Relaxed point defects in LaCuOSe (P4/nmm)

Each is one defect in a periodic cell, named by the atoms that it adds and removes. Nearby atoms may have rearranged, and its site needn't be the most stable one. Unless it was free, the lattice is the bulk crystal's, which may come from another functional.

La in place of one O atom (Cu16La17O15Se16, charge +2, atomic moments summing to 0.7 μB), loosely relaxed in r2SCAN:
64
Lattice="-8.1132 -8.1132 0 8.1132 -8.1132 0 0 -8.1132 8.8191" pbc="T T T"
O -3.038 -13.181 0.04
O -1.01 -11.15 0.042
O 5.076 -9.125 0.041
O -1.009 -3.045 0.04
O -5.034 -11.203 0.063
O 3.078 -11.106 0.063
O -3.048 -9.105 0.065
O 1.021 -9.12 0.098
O -0.994 -7.098 0.108
O 3.049 -7.096 0.103
O -3.048 -5.091 0.064
O 1.022 -5.074 0.096
La 1.032 -11.195 1.237
La 5.127 -7.095 1.239
La 1.034 -2.999 1.235
La -2.997 -7.098 1.313
La -3.026 -11.161 1.353
La 5.088 -11.147 1.351
La 1.026 -7.095 1.412
La 0.943 -15.211 1.574
Se 3.002 -13.243 2.908
Se -4.952 -13.074 2.932
Se -1.114 -9.25 2.928
Se 3.155 -9.235 2.926
Se -5.109 -9.071 2.913
Se -1.11 -4.951 2.921
Se -0.986 -17.199 2.953
Se -0.986 -13.225 2.957
Cu -7.077 -12.769 4.24
Cu 1.036 -9.534 4.244
Cu -4.682 -15.218 4.274
Cu -1.425 -7.097 4.257
Cu -0.923 -19.18 4.42
Cu -2.976 -17.191 4.44
Cu -2.973 -13.255 4.445
Cu 4.987 -13.231 4.396
Cu 3.027 -11.267 4.412
Cu -0.931 -11.245 4.435
Cu -5.081 -11.047 4.432
Cu -3.132 -9.08 4.406
Cu 1.043 -17.239 4.457
Cu -1.07 -15.22 4.509
Cu 3.024 -15.21 4.49
Cu 1.035 -13.19 4.454
Se 0.992 -7.095 4.64
Se -3.004 -11.151 5.829
Se 5.11 -11.17 5.824
Se 0.991 -15.212 5.93
Se 1.038 -19.212 5.977
Se -3.041 -15.219 6.024
Se 5.013 -15.212 5.967
Se 1.043 -11.212 5.972
La -6.969 -15.211 7.378
La -4.853 -17.52 7.52
La -4.854 -12.905 7.523
La -1.167 -21.144 7.569
La -1.168 -9.276 7.569
La -0.97 -17.203 7.676
La 3.015 -17.186 7.662
La -0.97 -13.22 7.675
La 3.015 -13.235 7.659
O 1.1 -21.363 8.731
O -7.011 -17.172 8.73
O 7.183 -15.21 8.725

La in place of one Cu atom (Cu15La17O16Se16, charge +1, atomic moments summing to 0.5 μB), loosely relaxed in r2SCAN:
64
Lattice="-8.1132 -8.1132 0 8.1132 -8.1132 0 0 -8.1132 8.8191" pbc="T T T"
O -0.989 -15.209 0.009
O 1.022 -13.182 0.029
O -7.091 -9.124 0.03
O -3.056 -9.129 0.024
O -5.074 -7.095 0.049
O -1.032 -7.096 0.016
O -3.056 -5.063 0.025
La 0.989 -15.209 1.225
La -3.041 -11.188 1.213
La 1.006 -11.12 1.219
La 5.071 -11.119 1.217
La -3.037 -7.096 1.213
La 1.02 -7.096 1.209
La 5.059 -7.095 1.203
La 1.006 -3.075 1.218
Se -1.068 -17.253 2.908
Se -5.077 -13.248 2.882
Se -1.071 -13.169 2.899
Se -0.968 -9.144 2.888
Se 3.036 -9.052 2.883
Se -0.969 -5.056 2.895
Se 3.033 -12.822 2.989
Se -5.065 -9.476 2.97
Cu -1.304 -15.21 4.303
Cu -0.742 -7.104 4.287
Cu -1.006 -19.272 4.422
Cu 0.864 -17.462 4.365
Cu -3.096 -17.185 4.414
Cu -5.069 -15.209 4.409
La 3.064 -15.211 4.389
Cu -3.099 -13.235 4.404
Cu 0.825 -13.004 4.41
Cu 5.252 -12.968 4.381
Cu -1.008 -11.156 4.417
Cu -2.845 -9.326 4.391
Cu 1.048 -9.076 4.399
Cu 1.053 -5.121 4.4
Cu -5.069 -11.415 4.521
Cu 3.044 -10.868 4.529
Se 0.663 -15.214 5.819
Se 5.436 -15.211 5.844
Se 1.007 -19.316 5.924
Se -3.025 -11.2 5.92
Se 0.999 -11.106 5.919
Se 5.088 -11.107 5.926
Se 1.083 -7.098 5.942
Se -3.115 -15.208 5.956
La -0.978 -21.288 7.592
La 3.04 -17.257 7.598
La -5.073 -17.229 7.604
La -1.045 -17.237 7.593
La -5.073 -13.19 7.604
La -1.046 -13.183 7.591
La 3.037 -13.163 7.594
La -0.978 -9.133 7.594
O -1.014 -19.263 8.815
O 3.04 -19.244 8.806
O 1.011 -17.227 8.787
O 5.07 -17.226 8.786
O 3.04 -15.209 8.763
O 1.009 -13.193 8.785
O 5.069 -13.194 8.781
O -1.015 -11.158 8.817
O 3.039 -11.176 8.802
